Relaxed surfaces of MgLiYTe3 (P6322)

Miller indices refer to the conventional cell with roughly a = 7.4 Å, c = 7.0 Å. A slab's termination, or an adsorbate's site, needn't be the most stable one. Unless it was free, the lattice is the bulk crystal's, which may come from another functional.

A (10-11) slab (6 Li, 6 Mg, 18 Te and 6 Y atoms), relaxed in r2SCAN+rVV10 with the first 14 atoms held:
36
Lattice="7.3785 0 0 3.6893 9.5179 0 0 0 29.0735" pbc="T T F"
Li 7.379 6.781 11.952
Te 6.179 4.008 12.386
Mg 7.379 1.307 12.741
Te 4.889 8.123 13.097
Y 3.689 5.351 13.531
Te 2.399 2.614 13.925
Y 7.379 9.395 14.32
Te 8.578 6.622 14.754
Mg 7.379 3.921 15.109
Te 6.179 1.219 15.465
Li 3.689 7.965 15.898
Te 4.98 5.228 16.293
Li 3.689 2.491 16.688
Te 6.179 9.236 17.122
Te 9.947 8.105 7.603
Te 4.81 3.038 8.16
Mg 3.822 5.705 8.392
Y 4.006 0.103 8.804
Te 6.224 6.936 9.197
Y 7.234 4.062 9.654
Te 1.319 1.414 9.894
Mg 3.732 8.329 10.225
Te 2.381 5.452 10.8
Li 3.616 2.787 11.047
Te 5.023 0.042 11.571
Mg 7.337 6.533 17.62
Te 8.606 3.873 17.874
Y 7.371 1.066 18.387
Te 9.688 7.823 18.892
Y 3.833 5.127 18.966
Te 4.859 2.363 19.516
Mg 7.093 9.369 19.788
Li 7.176 3.704 20.424
Te 6.181 6.412 20.367
Li 4.109 8.108 20.993
Te 1.253 1.087 21.101

A (10-10) slab (4 Li, 4 Mg, 12 Te and 4 Y atoms), relaxed in r2SCAN+rVV10 with the first 8 atoms held:
24
Lattice="7.0539 0 0 0 7.3785 0 0 0 26.0028" pbc="T T F"
Li 1.763 0 11.91
Y 5.29 0 11.91
Te 0 2.49 11.963
Te 3.527 4.889 11.963
Te 3.527 1.291 14.04
Mg 1.763 3.689 14.04
Mg 5.29 3.689 14.04
Te 0 6.088 14.04
Te 0.08 2.084 7.405
Te 3.447 5.295 7.405
Mg 5.29 0 8.024
Mg 1.763 0 8.112
Y 1.763 3.689 9.465
Te 3.584 1.348 9.823
Te 6.997 6.03 9.823
Li 5.29 3.689 9.943
Te 7.023 2.398 16.045
Te 3.558 4.98 16.045
Y 1.763 0 16.386
Li 5.29 0 16.429
Li 1.763 3.689 17.742
Y 5.29 3.689 18.002
Te 3.444 1.448 18.481
Te 0.083 5.93 18.481

A (11-21) slab (16 Li, 16 Mg, 48 Te and 16 Y atoms), relaxed in r2SCAN+rVV10 with the first 42 atoms held:
96
Lattice="12.78 0 0 0 15.9209 0 0 0 28.3766" pbc="T T F"
Te 6.39 5.947 12.227
Te 0 13.907 12.227
Te 2.077 5.989 12.308
Te 10.703 5.989 12.308
Te 4.313 13.95 12.308
Te 8.467 13.95 12.308
Y 2.13 0.147 12.554
Mg 6.39 0.147 12.554
Li 10.65 0.147 12.554
Mg 0 8.108 12.554
Li 4.26 8.108 12.554
Y 8.52 8.108 12.554
Te 4.313 2.266 12.799
Te 8.467 2.266 12.799
Te 2.077 10.226 12.799
Te 10.703 10.226 12.799
Te 0 2.308 12.88
Te 6.39 10.268 12.88
Mg 0 4.982 14.188
Y 4.26 4.982 14.188
Li 8.52 4.982 14.188
Li 2.13 12.943 14.188
Mg 6.39 12.943 14.188
Y 10.65 12.943 14.188
Te 0 7.656 15.496
Te 6.39 15.617 15.496
Te 4.313 7.699 15.577
Te 8.467 7.699 15.577
Te 2.077 15.659 15.577
Te 10.703 15.659 15.577
Mg 0 1.857 15.823
Li 4.26 1.857 15.823
Y 8.52 1.857 15.823
Y 2.13 9.817 15.823
Mg 6.39 9.817 15.823
Li 10.65 9.817 15.823
Te 2.077 3.975 16.068
Te 6.39 4.018 16.149
Te 10.703 3.975 16.068
Te 4.313 11.936 16.068
Te 8.467 11.936 16.068
Te 0 11.978 16.149
Li 1.994 9.85 8.287
Te 4.668 4.789 8.532
Mg 6.622 9.916 8.693
Te 8.8 4.424 8.757
Te 6.222 12.55 8.826
Te 0.273 4.177 8.896
Te 10.622 12.207 8.888
Te 1.981 12.386 8.992
Te 4.285 8.644 9.323
Te 10.673 0.551 9.431
Y 2.142 6.366 9.389
Mg 6.849 6.395 9.436
Li 10.905 6.43 9.398
Y 8.659 14.342 9.387
Te 1.898 0.353 9.496
Te 0.036 8.489 9.548
Te 8.719 8.495 9.465
Mg 12.487 14.29 9.452
Li 4.037 14.429 9.478
Te 6.481 0.708 9.57
Y 4.036 2.188 9.691
Y 10.755 3.277 10.684
Mg 7.094 3.452 10.676
Mg 12.72 11.185 10.697
Y 4.124 11.333 10.856
Li 8.804 11.268 10.945
Li 1.467 3.611 11.226
Li 7.857 14.314 17.15
Li 2.414 6.657 17.432
Y 10.514 6.592 17.52
Mg 6.33 6.74 17.679
Mg 0.704 14.473 17.701
Y 4.365 14.648 17.693
Y 10.426 15.737 18.685
Te 0.091 1.296 18.806
Te 6.426 9.435 18.828
Te 4.283 1.453 18.946
Te 8.288 1.651 18.881
Li 10.427 3.496 18.898
Mg 6.097 3.635 18.924
Te 2.329 9.43 18.912
Mg 0.459 11.53 18.941
Y 2.269 3.583 18.99
Li 4.515 11.495 18.979
Y 8.532 11.559 18.987
Te 10.675 9.281 19.054
Te 8.371 5.539 19.385
Te 4.232 5.717 19.489
Te 6.663 13.748 19.48
Te 12.612 5.375 19.551
Te 2.41 13.5 19.619
Mg 0.232 8.009 19.684
Te 11.058 13.136 19.845
Li 8.384 8.075 20.09

A (11-20) slab (6 Li, 6 Mg, 18 Te and 6 Y atoms), relaxed in r2SCAN+rVV10:
36
Lattice="7.0539 0 0 0 12.78 0 0 0 25.26" pbc="T T F"
Te 3.527 0 7.742
Te 3.486 4.351 7.756
Te 3.568 8.429 7.756
Y 1.932 2.165 8.983
Y 5.122 10.615 8.983
Li 5.173 2.079 9.126
Mg 1.956 6.35 9.071
Mg 5.098 6.43 9.071
Li 1.881 10.701 9.126
Te 6.972 4.314 10
Te 0.082 8.466 10
Te 0 0 10.147
Te 3.485 2.082 11.527
Te 3.527 6.39 11.516
Te 3.569 10.698 11.527
Mg 5.29 0.026 12.63
Y 5.29 4.233 12.63
Li 1.763 4.287 12.63
Y 1.763 8.547 12.63
Li 5.29 8.493 12.63
Mg 1.763 12.754 12.63
Te 0.042 2.082 13.733
Te 0 6.39 13.743
Te 7.012 10.698 13.733
Te 3.527 0 15.113
Te 3.609 4.314 15.26
Te 3.445 8.466 15.26
Li 5.408 2.079 16.134
Li 1.646 10.701 16.134
Mg 1.571 6.35 16.189
Mg 5.483 6.43 16.189
Y 1.595 2.165 16.276
Y 5.459 10.615 16.276
Te 0 0 17.518
Te 0.041 4.351 17.504
Te 7.013 8.429 17.504

A (10-11) slab (12 Li, 12 Mg, 36 Te and 12 Y atoms), relaxed in r2SCAN+rVV10 with the first 30 atoms held:
72
Lattice="10.2079 0 0 4.8745 13.7596 0 0 0 29.5073" pbc="T T F"
Te 3.37 6.549 11.952
Te 10.911 13.429 11.952
Li 11.426 4.429 12.386
Li 8.76 11.309 12.386
Te 9.341 2.236 12.78
Te 6.674 9.116 12.78
Li 6.323 2.451 13.175
Li 3.656 9.33 13.175
Te 3.304 2.567 13.609
Te 10.845 9.447 13.609
Mg 1.219 0.472 13.964
Mg 8.76 7.352 13.964
Te 6.674 5.258 14.32
Te 14.215 12.137 14.32
Y 3.656 5.374 14.754
Y 11.197 12.254 14.754
Te 10.845 5.588 15.148
Te 8.179 12.468 15.148
Y 8.76 3.395 15.543
Y 6.093 10.275 15.543
Te 6.608 1.275 15.977
Te 3.941 8.155 15.977
Mg 3.656 1.417 16.332
Mg 11.197 8.297 16.332
Te 0.704 1.559 16.688
Te 8.245 8.439 16.688
Li 6.093 6.318 17.122
Li 13.634 13.198 17.122
Te 4.008 4.126 17.516
Te 11.549 11.006 17.516
Te 11.69 7.315 7.922
Te 4.38 0.306 7.984
Li 6.387 2.024 8.137
Li 1.384 0.797 8.636
Te 8.747 0.75 8.684
Te 5.96 7.51 8.733
Li 8.864 7.567 8.654
Mg 3.488 5.92 9.155
Mg 11.12 12.419 9.291
Te 1.864 3.458 9.576
Te 9.219 10.256 9.616
Y 9.106 3.387 10.083
Y 6.255 10.182 10.059
Te 13.471 10.716 10.235
Te 6.072 3.706 10.342
Y 11.433 8.421 10.586
Y 3.919 1.514 10.654
Te 6.596 13.119 11.229
Te 9.294 6.237 11.306
Mg 6.333 6.427 11.331
Mg 13.865 13.336 11.345
Li 11.199 4.517 17.803
Li 8.502 11.261 17.922
Te 5.547 11.453 18.315
Te 8.262 4.561 18.377
Mg 6.075 2.325 18.739
Mg 3.385 9.185 18.78
Te 11.583 7.048 19.221
Te 4.059 0.142 19.29
Y 1.005 0.519 19.366
Y 8.593 7.475 19.408
Te 5.584 7.357 19.92
Te 8.199 0.447 19.956
Y 3.55 5.132 20.224
Y 11.144 11.793 20.296
Mg 8.538 3.084 20.708
Mg 5.847 10.04 20.714
Te 1.25 3.102 21.029
Te 8.684 10.06 20.989
Li 3.708 1.768 21.475
Te 5.763 3.483 21.482
Te 13.363 10.266 21.492

A (21-30) slab (10 Li, 10 Mg, 30 Te and 10 Y atoms), relaxed in r2SCAN+rVV10 with the first 20 atoms held:
60
Lattice="7.0539 0 0 0 19.5217 0 0 0 28.2209" pbc="T T F"
Te 0 12.131 12.421
Li 1.763 5.578 12.46
Y 5.29 5.578 12.46
Te 3.527 18.65 12.48
Te 3.527 14.397 13.206
Mg 1.763 1.394 13.265
Mg 5.29 1.394 13.265
Te 0 7.913 13.325
Te 0 3.661 14.051
Te 3.527 10.18 14.11
Y 1.763 16.733 14.071
Li 5.29 16.733 14.071
Te 0 19.103 14.836
Te 3.527 6.1 14.896
Li 1.763 12.55 14.876
Y 5.29 12.55 14.876
Te 3.527 1.848 15.621
Mg 1.763 8.366 15.681
Mg 5.29 8.366 15.681
Te 0 14.885 15.741
Te 3.348 5.084 7.534
Te 3.693 0.517 8.355
Mg 5.223 6.794 8.83
Mg 1.664 6.774 8.928
Te 7.034 8.966 8.911
Y 2.076 2.83 9.179
Te 3.622 15.739 9.203
Li 5.327 2.412 9.68
Te 3.486 11.725 9.935
Te 6.927 4.817 9.978
Li 1.932 18.038 10.138
Y 5.181 18.093 10.075
Te 0.17 0.808 10.794
Mg 1.974 13.928 10.867
Mg 5.126 13.943 10.887
Te 3.512 7.477 10.969
Y 1.659 9.828 11.383
Te 0.089 16.132 11.482
Li 5.158 9.966 11.614
Te 3.51 3.202 11.742
Te 0.038 10.665 16.428
Li 5.319 4.042 16.663
Y 1.812 4.103 16.69
Te 3.407 17.208 16.679
Li 1.65 0.076 17.131
Te 0.006 6.539 17.129
Y 5.436 19.494 17.295
Te 3.539 13.18 17.468
Te 3.581 9.078 18.028
Mg 5.41 15.402 18.037
Mg 1.52 15.346 18.097
Te 0.003 2.262 18.191
Li 5.38 11.376 18.662
Y 1.547 11.24 18.92
Te 6.936 17.573 18.993
Te 3.49 4.904 19.114
Li 1.81 7.228 19.155
Y 5.334 7.174 19.391
Te 7.029 13.559 19.768
Te 0.166 9.127 20.571

A (11-22) slab (10 Li, 10 Mg, 30 Te and 10 Y atoms), relaxed in r2SCAN+rVV10:
60
Lattice="10.2079 0 0 0 12.78 0 0 0 26.3895" pbc="T T F"
Te 9.183 2.072 7.621
Te 9.341 10.676 7.576
Te 9.124 6.432 7.695
Mg 0.936 0.148 8.22
Li 0.645 4.195 8.158
Y 1.115 8.442 8.185
Te 3.492 6.412 8.313
Te 3.36 10.665 8.264
Y 6.398 10.716 8.309
Te 3.313 2.005 8.43
Li 6.208 2.15 8.375
Mg 6.344 6.372 8.471
Te 6.72 8.554 10.233
Te 6.667 4.273 10.278
Te 6.637 12.777 10.308
Mg 3.621 0.068 10.546
Y 3.633 4.193 10.499
Li 3.699 8.518 10.547
Li 8.968 10.65 10.534
Y 8.854 2.136 10.553
Mg 8.877 6.384 10.601
Te 0.667 4.319 11.108
Te 0.703 8.468 11.103
Te 0.72 12.762 11.077
Te 4.008 10.707 12.712
Te 3.996 2.084 12.762
Te 3.931 6.377 12.81
Mg 6.093 0.024 13.195
Li 0.989 2.127 13.195
Li 6.093 4.234 13.195
Mg 0.989 6.349 13.195
Y 6.093 8.505 13.195
Y 0.989 10.652 13.195
Te 8.19 2.084 13.627
Te 8.255 6.377 13.579
Te 8.178 10.707 13.678
Te 1.311 4.319 15.282
Te 1.275 8.468 15.286
Te 1.258 12.762 15.312
Mg 8.565 0.068 15.844
Y 3.332 2.136 15.837
Mg 3.309 6.384 15.789
Li 8.487 8.518 15.842
Y 8.553 4.193 15.89
Li 3.218 10.65 15.855
Te 5.519 4.273 16.112
Te 5.549 12.777 16.082
Te 5.466 8.554 16.156
Mg 5.842 6.372 17.919
Te 8.874 2.005 17.96
Li 5.979 2.15 18.015
Te 8.694 6.412 18.076
Y 5.788 10.716 18.08
Te 8.826 10.665 18.126
Mg 1.042 0.148 18.17
Li 1.334 4.195 18.231
Y 0.863 8.442 18.205
Te 3.062 6.432 18.694
Te 3.003 2.072 18.768
Te 2.845 10.676 18.814

A (20-23) slab (24 Li, 24 Mg, 72 Te and 24 Y atoms), relaxed in r2SCAN+rVV10 with the first 54 atoms held:
144
Lattice="14.757 0 0 3.6893 23.8017 0 0 0 26.6625" pbc="T T F"
Li 3.689 15.894 11.28
Li 11.068 15.894 11.28
Te 4.98 18.655 11.438
Te 12.359 18.655 11.438
Li 3.689 21.416 11.595
Li 11.068 21.416 11.595
Te 6.179 0.418 11.722
Te 13.558 0.418 11.722
Mg 7.379 3.136 11.911
Mg 14.757 3.136 11.911
Te 1.199 5.854 12.1
Te 8.578 5.854 12.1
Y 7.379 8.657 12.227
Y 14.757 8.657 12.227
Te 6.088 11.418 12.384
Te 13.466 11.418 12.384
Y 7.379 14.179 12.542
Y 14.757 14.179 12.542
Te 8.578 16.982 12.669
Te 15.956 16.982 12.669
Mg 7.379 19.7 12.858
Mg 14.757 19.7 12.858
Te 6.179 22.419 13.047
Te 13.558 22.419 13.047
Li 3.689 1.42 13.173
Li 11.068 1.42 13.173
Te 4.98 4.181 13.331
Te 12.359 4.181 13.331
Li 3.689 6.942 13.489
Li 11.068 6.942 13.489
Te 2.49 9.745 13.616
Te 9.869 9.745 13.616
Mg 3.689 12.463 13.805
Mg 11.068 12.463 13.805
Te 4.889 15.182 13.994
Te 12.267 15.182 13.994
Y 3.689 17.985 14.12
Y 11.068 17.985 14.12
Te 9.777 20.746 14.278
Te 17.156 20.746 14.278
Y 3.689 23.506 14.436
Y 11.068 23.506 14.436
Te 1.199 2.508 14.562
Te 8.578 2.508 14.562
Mg 7.379 5.226 14.752
Mg 14.757 5.226 14.752
Te 6.179 7.945 14.941
Te 13.558 7.945 14.941
Li 7.379 10.748 15.067
Li 14.757 10.748 15.067
Te 8.669 13.509 15.225
Te 16.048 13.509 15.225
Li 7.379 16.269 15.383
Li 14.757 16.269 15.383
Te 12.382 0.138 7.554
Li 3.852 3.273 7.847
Te 2.71 5.733 7.838
Te 10.102 5.677 7.807
Li 11.516 2.7 8.031
Te 4.554 11.004 8.127
Te 11.94 11.037 8.08
Te 2.687 16.574 8.296
Te 10.062 16.623 8.304
Mg 10.747 8.233 8.497
Mg 3.438 8.279 8.506
Y 3.869 13.775 8.711
Y 11.243 13.803 8.696
Te 4.899 22.022 8.794
Te 12.066 22.208 8.765
Y 3.61 19.392 8.967
Y 11.049 19.429 8.97
Mg 14.487 1.023 9.121
Te 6.279 3.616 9.134
Te 13.719 3.851 9.305
Li 7.789 6.094 9.294
Li 15.172 6.291 9.34
Mg 7.568 1.101 9.404
Te 15.846 9.394 9.518
Te 8.492 9.462 9.554
Li 6.833 11.636 9.633
Li 14.224 11.612 9.615
Te 6.337 14.925 9.753
Te 13.701 14.939 9.762
Mg 7.853 17.345 9.988
Mg 15.254 17.334 9.982
Te 2.45 2.009 10.107
Te 8.476 20.213 10.064
Te 15.793 20.186 10.074
Y 14.793 23.189 10.068
Y 7.232 23.041 10.409
Te 9.885 2.146 10.515
Y 11.19 4.968 10.512
Y 3.761 4.869 10.592
Te 4.895 7.685 10.843
Mg 10.917 10.431 10.806
Te 12.217 7.795 10.888
Mg 3.471 10.34 10.918
Te 2.514 13.192 11.21
Te 9.905 13.202 11.211
Te 6.215 18.967 15.45
Te 13.582 18.968 15.455
Mg 14.54 21.821 15.744
Te 4.839 0.569 15.773
Te 12.273 0.674 15.822
Mg 7.225 21.737 15.856
Y 3.812 3.395 16.15
Y 11.14 3.492 16.071
Te 2.506 6.216 16.148
Y 10.922 9.123 16.253
Te 9.829 6.353 16.556
Y 3.724 8.974 16.595
Te 4.724 11.977 16.589
Te 12.167 11.951 16.597
Mg 4.175 14.829 16.677
Mg 11.555 14.82 16.678
Te 10.026 17.229 16.906
Te 17.391 17.234 16.904
Li 17.896 20.524 17.032
Li 10.54 20.556 17.045
Te 4.8 22.703 17.111
Te 12.159 22.77 17.143
Li 7.794 2.072 17.323
Mg 14.946 7.261 17.258
Li 0.411 2.265 17.369
Te 6.341 4.511 17.357
Te 13.658 4.745 17.529
Mg 7.109 7.339 17.542
Y 14.74 12.734 17.693
Y 7.298 12.772 17.695
Te 15.755 9.954 17.899
Te 8.588 10.144 17.868
Y 7.567 18.38 17.961
Y 14.923 18.37 17.958
Mg 3.369 0.131 18.165
Mg 10.819 0.078 18.158
Te 13.758 15.54 18.363
Te 6.368 15.589 18.363
Te 15.613 21.142 18.536
Li 4.137 5.662 18.631
Te 8.259 21.145 18.582
Te 10.09 2.625 18.824
Li 11.231 5.086 18.817
Te 2.724 2.688 18.855
Te 5.004 8.223 19.109
